Relaxed structures from a DFT study of Al(CH3)2ClI adsorbed on Al-terminated γ-TiAl(110)

They can include metastable forms and reference structures, such as a clean host or a free molecule. Learned potentials proposed many of the starting structures, and made any amorphous part.

A slab (Al49C2ClH6ITi36), relaxed in rev-vdW-DF2 with the first 48 atoms held:
95
Lattice="12.1905 0 0 -4.0635 11.2331 0 0 0 27.5" pbc="T T F"
Al 0 1.404 6
Al 4.064 1.404 6
Al 8.127 1.404 6
Al 0 4.212 6
Al 4.064 4.212 6
Al 8.127 4.212 6
Al 0 7.021 6
Al 4.064 7.021 6
Al 8.127 7.021 6
Al 0 9.829 6
Al 4.064 9.829 6
Al 8.127 9.829 6
Ti 2.032 0 7.404
Ti 6.095 0 7.404
Ti 10.159 0 7.404
Ti 2.032 2.808 7.404
Ti 6.095 2.808 7.404
Ti 10.159 2.808 7.404
Ti -2.032 5.617 7.404
Ti 2.032 5.617 7.404
Ti 6.095 5.617 7.404
Ti -2.032 8.425 7.404
Ti 2.032 8.425 7.404
Ti 6.095 8.425 7.404
Al 0 1.404 8.808
Al 4.064 1.404 8.808
Al 8.127 1.404 8.808
Al 0 4.212 8.808
Al 4.064 4.212 8.808
Al 8.127 4.212 8.808
Al 0 7.021 8.808
Al 4.064 7.021 8.808
Al 8.127 7.021 8.808
Al 0 9.829 8.808
Al 4.064 9.829 8.808
Al 8.127 9.829 8.808
Ti 2.032 0 10.212
Ti 6.095 0 10.212
Ti 10.159 0 10.212
Ti 2.032 2.808 10.212
Ti 6.095 2.808 10.212
Ti 10.159 2.808 10.212
Ti -2.032 5.617 10.212
Ti 2.032 5.617 10.212
Ti 6.095 5.617 10.212
Ti -2.032 8.425 10.212
Ti 2.032 8.425 10.212
Ti 6.095 8.425 10.212
Al 0.003 1.413 11.635
Al 4.061 1.397 11.635
Al 8.127 1.405 11.633
Al 0.002 4.227 11.647
Al 4.064 4.208 11.629
Al 8.124 4.211 11.63
Al 4.069 7.022 11.635
Al 8.12 7.022 11.636
Al -0.001 9.816 11.645
Al 4.065 9.831 11.629
Al 8.127 9.831 11.63
Al 0.001 7.02 11.656
Ti 10.166 0.012 13.028
Ti 2.033 2.817 13.048
Ti 6.093 2.797 13.034
Ti 10.16 2.823 13.047
Ti 6.09 5.618 13.038
Ti 6.092 8.425 13.043
Ti -2.035 11.226 13.046
Ti 2.029 11.221 13.046
Ti 2.08 5.629 13.078
Ti 10.114 5.631 13.078
Ti -2.068 8.412 13.073
Ti 2.072 8.412 13.075
Al -0.001 1.414 14.365
Al 4.062 1.393 14.363
Al 8.13 1.402 14.359
Al 0.002 4.232 14.372
Al 4.083 4.194 14.356
Al 8.104 4.199 14.36
Al 0.003 7.02 14.392
Al -0.002 9.812 14.373
Al 4.082 9.847 14.351
Al 8.112 9.842 14.356
Al 8.057 7.027 14.54
Al 4.135 7.029 14.553
H 5.961 10.039 16.727
Cl 4.096 6.849 16.96
I 8.053 6.88 17.345
C 5.688 9.838 17.775
H 4.69 10.275 17.949
Al 5.702 7.933 18.226
H 6.402 10.389 18.409
H 5.512 6.09 20.022
C 5.481 7.19 20.02
H 4.514 7.496 20.452
H 6.273 7.546 20.698

A slab (Al49C2ClH6ITi36), relaxed in rev-vdW-DF2 with the first 48 atoms held:
95
Lattice="12.1905 0 0 -4.0635 11.2331 0 0 0 27.5" pbc="T T F"
Al 0 1.404 6
Al 4.064 1.404 6
Al 8.127 1.404 6
Al 0 4.212 6
Al 4.064 4.212 6
Al 8.127 4.212 6
Al 0 7.021 6
Al 4.064 7.021 6
Al 8.127 7.021 6
Al 0 9.829 6
Al 4.064 9.829 6
Al 8.127 9.829 6
Ti 2.032 0 7.404
Ti 6.095 0 7.404
Ti 10.159 0 7.404
Ti 2.032 2.808 7.404
Ti 6.095 2.808 7.404
Ti 10.159 2.808 7.404
Ti -2.032 5.617 7.404
Ti 2.032 5.617 7.404
Ti 6.095 5.617 7.404
Ti -2.032 8.425 7.404
Ti 2.032 8.425 7.404
Ti 6.095 8.425 7.404
Al 0 1.404 8.808
Al 4.064 1.404 8.808
Al 8.127 1.404 8.808
Al 0 4.212 8.808
Al 4.064 4.212 8.808
Al 8.127 4.212 8.808
Al 0 7.021 8.808
Al 4.064 7.021 8.808
Al 8.127 7.021 8.808
Al 0 9.829 8.808
Al 4.064 9.829 8.808
Al 8.127 9.829 8.808
Ti 2.032 0 10.212
Ti 6.095 0 10.212
Ti 10.159 0 10.212
Ti 2.032 2.808 10.212
Ti 6.095 2.808 10.212
Ti 10.159 2.808 10.212
Ti -2.032 5.617 10.212
Ti 2.032 5.617 10.212
Ti 6.095 5.617 10.212
Ti -2.032 8.425 10.212
Ti 2.032 8.425 10.212
Ti 6.095 8.425 10.212
Al -0.007 1.405 11.636
Al 8.133 1.406 11.636
Al 0 4.214 11.63
Al 4.063 4.199 11.645
Al 8.129 4.214 11.63
Al 0.003 7.029 11.635
Al 4.061 7.013 11.635
Al 8.127 7.021 11.633
Al 0.001 9.844 11.646
Al 4.064 9.825 11.629
Al 8.124 9.827 11.629
Al 4.064 1.403 11.656
Ti 10.153 0.001 13.037
Ti 10.156 2.808 13.044
Ti -2.024 5.628 13.028
Ti 2.029 5.609 13.046
Ti 6.092 5.604 13.046
Ti -2.031 8.44 13.047
Ti 2.033 8.433 13.048
Ti 6.093 8.413 13.034
Ti 1.987 0.014 13.077
Ti 6.143 0.012 13.078
Ti 1.995 2.795 13.074
Ti 6.135 2.795 13.075
Al 4.066 1.403 14.392
Al -0.015 4.226 14.357
Al 4.061 4.195 14.373
Al 8.146 4.23 14.353
Al -0.001 7.03 14.365
Al 4.062 7.009 14.363
Al 8.13 7.018 14.359
Al 0.002 9.849 14.372
Al 4.083 9.809 14.356
Al 8.104 9.815 14.36
Al -0.07 1.41 14.54
Al 8.198 1.412 14.552
H 10.016 4.409 16.74
Cl 8.157 1.218 16.959
I -0.074 1.258 17.344
C 9.742 4.203 17.787
H 8.742 4.636 17.961
Al 9.762 2.297 18.231
H 10.453 4.754 18.425
H 9.572 0.442 20.013
C 9.543 1.541 20.02
H 8.577 1.846 20.456
H 10.336 1.891 20.699

A slab (Al49C2ClH6ITi36), relaxed in rev-vdW-DF2 with the first 48 atoms held:
95
Lattice="12.1905 0 0 -4.0635 11.2331 0 0 0 27.5" pbc="T T F"
Al 0 1.404 6
Al 4.064 1.404 6
Al 8.127 1.404 6
Al 0 4.212 6
Al 4.064 4.212 6
Al 8.127 4.212 6
Al 0 7.021 6
Al 4.064 7.021 6
Al 8.127 7.021 6
Al 0 9.829 6
Al 4.064 9.829 6
Al 8.127 9.829 6
Ti 2.032 0 7.404
Ti 6.095 0 7.404
Ti 10.159 0 7.404
Ti 2.032 2.808 7.404
Ti 6.095 2.808 7.404
Ti 10.159 2.808 7.404
Ti -2.032 5.617 7.404
Ti 2.032 5.617 7.404
Ti 6.095 5.617 7.404
Ti -2.032 8.425 7.404
Ti 2.032 8.425 7.404
Ti 6.095 8.425 7.404
Al 0 1.404 8.808
Al 4.064 1.404 8.808
Al 8.127 1.404 8.808
Al 0 4.212 8.808
Al 4.064 4.212 8.808
Al 8.127 4.212 8.808
Al 0 7.021 8.808
Al 4.064 7.021 8.808
Al 8.127 7.021 8.808
Al 0 9.829 8.808
Al 4.064 9.829 8.808
Al 8.127 9.829 8.808
Ti 2.032 0 10.212
Ti 6.095 0 10.212
Ti 10.159 0 10.212
Ti 2.032 2.808 10.212
Ti 6.095 2.808 10.212
Ti 10.159 2.808 10.212
Ti -2.032 5.617 10.212
Ti 2.032 5.617 10.212
Ti 6.095 5.617 10.212
Ti -2.032 8.425 10.212
Ti 2.032 8.425 10.212
Ti 6.095 8.425 10.212
Al -0.002 1.4 11.637
Al 4.064 1.39 11.64
Al 8.129 1.416 11.623
Al 0.004 4.22 11.638
Al 4.059 4.199 11.622
Al 8.127 4.222 11.637
Al 0.009 7.029 11.647
Al 4.062 7.02 11.628
Al 8.12 7.025 11.644
Al 0.009 9.823 11.649
Al 4.065 9.83 11.629
Al 8.119 9.825 11.645
Ti 10.131 0.005 13.04
Ti 2.025 2.794 13.043
Ti 6.091 2.806 13.034
Ti 10.169 2.825 13.043
Ti 2.06 5.62 13.045
Ti 6.062 5.615 13.037
Ti -2.028 5.635 13.065
Ti -2.04 8.426 13.081
Ti 2.102 8.427 13.078
Ti 6.048 8.425 13.053
Ti -2.04 11.215 13.068
Ti 2.073 11.227 13.053
Al 8.131 1.443 14.342
Al 4.057 4.179 14.344
Al -0.016 1.398 14.369
Al 4.074 1.385 14.365
Al 0.016 4.223 14.37
Al 8.113 4.228 14.361
Al 0.037 7.028 14.375
Al 8.079 7.023 14.381
Al 0.036 9.825 14.378
Al 8.075 9.824 14.384
Al 4.068 6.996 14.531
Al 4.075 9.851 14.543
H 1.162 8.582 16.816
Cl 4.323 10.252 16.926
I 4.242 6.491 17.313
C 1.316 8.838 17.877
H 0.893 9.842 18.046
Al 3.222 8.786 18.324
H 0.734 8.122 18.48
C 4.009 9.029 20.096
H 5.107 8.972 20.071
H 3.734 10.011 20.514
H 3.65 8.261 20.799

A slab (Al49C2ClH6ITi36), relaxed in rev-vdW-DF2 with the first 48 atoms held:
95
Lattice="12.1905 0 0 -4.0635 11.2331 0 0 0 27.5" pbc="T T F"
Al 0 1.404 6
Al 4.064 1.404 6
Al 8.127 1.404 6
Al 0 4.212 6
Al 4.064 4.212 6
Al 8.127 4.212 6
Al 0 7.021 6
Al 4.064 7.021 6
Al 8.127 7.021 6
Al 0 9.829 6
Al 4.064 9.829 6
Al 8.127 9.829 6
Ti 2.032 0 7.404
Ti 6.095 0 7.404
Ti 10.159 0 7.404
Ti 2.032 2.808 7.404
Ti 6.095 2.808 7.404
Ti 10.159 2.808 7.404
Ti -2.032 5.617 7.404
Ti 2.032 5.617 7.404
Ti 6.095 5.617 7.404
Ti -2.032 8.425 7.404
Ti 2.032 8.425 7.404
Ti 6.095 8.425 7.404
Al 0 1.404 8.808
Al 4.064 1.404 8.808
Al 8.127 1.404 8.808
Al 0 4.212 8.808
Al 4.064 4.212 8.808
Al 8.127 4.212 8.808
Al 0 7.021 8.808
Al 4.064 7.021 8.808
Al 8.127 7.021 8.808
Al 0 9.829 8.808
Al 4.064 9.829 8.808
Al 8.127 9.829 8.808
Ti 2.032 0 10.212
Ti 6.095 0 10.212
Ti 10.159 0 10.212
Ti 2.032 2.808 10.212
Ti 6.095 2.808 10.212
Ti 10.159 2.808 10.212
Ti -2.032 5.617 10.212
Ti 2.032 5.617 10.212
Ti 6.095 5.617 10.212
Ti -2.032 8.425 10.212
Ti 2.032 8.425 10.212
Ti 6.095 8.425 10.212
Al 4.042 1.385 11.595
Al 0.006 4.203 11.637
Al 4.044 4.223 11.587
Al -0.001 6.998 11.642
Al 4.06 7.051 11.605
Al 0.004 9.806 11.601
Al 8.12 9.803 11.637
Al 4.081 9.878 11.627
Al 0 1.388 11.677
Al 8.149 1.452 11.661
Al 8.148 4.222 11.686
Al 8.14 6.997 11.664
Ti 6.066 0.044 12.973
Ti 2.052 2.795 12.988
Ti 5.934 2.844 13.014
Ti 2.056 5.62 12.984
Ti 2.062 8.482 12.985
Ti -2.007 11.099 13.011
Ti 10.148 0.064 13.142
Ti 5.947 5.631 13.05
Ti -1.965 8.332 13.113
Ti 6.026 8.472 13.068
Ti 10.277 2.865 13.253
Ti -1.893 5.524 13.298
Al 4.018 1.372 14.329
Al 7.881 1.491 14.313
Al 7.953 4.213 14.34
Al 7.951 6.975 14.312
Al 0.081 9.84 14.312
Al 8.165 9.761 14.315
Al 3.977 4.217 14.366
Al 0.376 7.046 14.423
Al 4.003 7.062 14.355
Al 3.995 9.896 14.353
Al 0.535 1.331 14.524
Al 0.421 4.194 14.592
Cl 10.608 1.372 15.481
Al 10.38 4.167 15.902
I -1.787 7.087 16.201
H 1.267 4.117 16.655
C 0.175 4.042 16.818
H 0.029 3.076 17.329
C 9.264 3.866 17.513
H 8.31 4.415 17.463
H -0.045 4.854 17.53
H 9.024 2.799 17.64
H 9.794 4.204 18.418

A slab (Al49C2ClH6ITi36), relaxed in rev-vdW-DF2 with the first 48 atoms held:
95
Lattice="12.1905 0 0 -4.0635 11.2331 0 0 0 27.5" pbc="T T F"
Al 0 1.404 6
Al 4.064 1.404 6
Al 8.127 1.404 6
Al 0 4.212 6
Al 4.064 4.212 6
Al 8.127 4.212 6
Al 0 7.021 6
Al 4.064 7.021 6
Al 8.127 7.021 6
Al 0 9.829 6
Al 4.064 9.829 6
Al 8.127 9.829 6
Ti 2.032 0 7.404
Ti 6.095 0 7.404
Ti 10.159 0 7.404
Ti 2.032 2.808 7.404
Ti 6.095 2.808 7.404
Ti 10.159 2.808 7.404
Ti -2.032 5.617 7.404
Ti 2.032 5.617 7.404
Ti 6.095 5.617 7.404
Ti -2.032 8.425 7.404
Ti 2.032 8.425 7.404
Ti 6.095 8.425 7.404
Al 0 1.404 8.808
Al 4.064 1.404 8.808
Al 8.127 1.404 8.808
Al 0 4.212 8.808
Al 4.064 4.212 8.808
Al 8.127 4.212 8.808
Al 0 7.021 8.808
Al 4.064 7.021 8.808
Al 8.127 7.021 8.808
Al 0 9.829 8.808
Al 4.064 9.829 8.808
Al 8.127 9.829 8.808
Ti 2.032 0 10.212
Ti 6.095 0 10.212
Ti 10.159 0 10.212
Ti 2.032 2.808 10.212
Ti 6.095 2.808 10.212
Ti 10.159 2.808 10.212
Ti -2.032 5.617 10.212
Ti 2.032 5.617 10.212
Ti 6.095 5.617 10.212
Ti -2.032 8.425 10.212
Ti 2.032 8.425 10.212
Ti 6.095 8.425 10.212
Al -0.001 1.403 11.628
Al 4.056 1.408 11.645
Al 8.136 1.41 11.648
Al 0.002 4.213 11.628
Al 4.056 4.208 11.644
Al 8.134 4.205 11.647
Al 0.003 7.033 11.622
Al 4.061 7.017 11.637
Al 8.126 7.008 11.638
Al -0.001 9.839 11.638
Al 4.068 9.837 11.64
Al 8.123 9.817 11.622
Ti 1.996 -0.001 13.039
Ti -1.998 5.61 13.044
Ti 2.007 5.622 13.039
Ti -2.034 8.421 13.032
Ti 2.039 8.441 13.045
Ti 6.088 8.411 13.043
Ti 6.097 0.018 13.068
Ti 10.194 0.004 13.053
Ti 1.984 2.808 13.054
Ti 6.088 2.807 13.081
Ti 10.228 2.807 13.077
Ti 6.088 5.598 13.064
Al 0.001 7.054 14.343
Al 8.124 9.791 14.343
Al 4.013 1.406 14.383
Al 8.164 1.411 14.379
Al 4.015 4.207 14.383
Al 8.161 4.208 14.373
Al 4.048 7.014 14.369
Al 8.139 7.002 14.363
Al -0.017 9.843 14.363
Al 4.079 9.839 14.371
Al 0.006 1.383 14.543
Al 0.009 4.238 14.531
H 9.279 2.689 16.808
Cl 0.234 0.981 16.929
I 0.187 4.744 17.313
C 9.427 2.427 17.868
H 8.993 1.426 18.03
Al -0.859 2.459 18.321
H 8.85 3.145 18.472
C -0.081 2.21 20.096
H 1.018 2.258 20.075
H -0.364 1.231 20.513
H -0.436 2.981 20.798
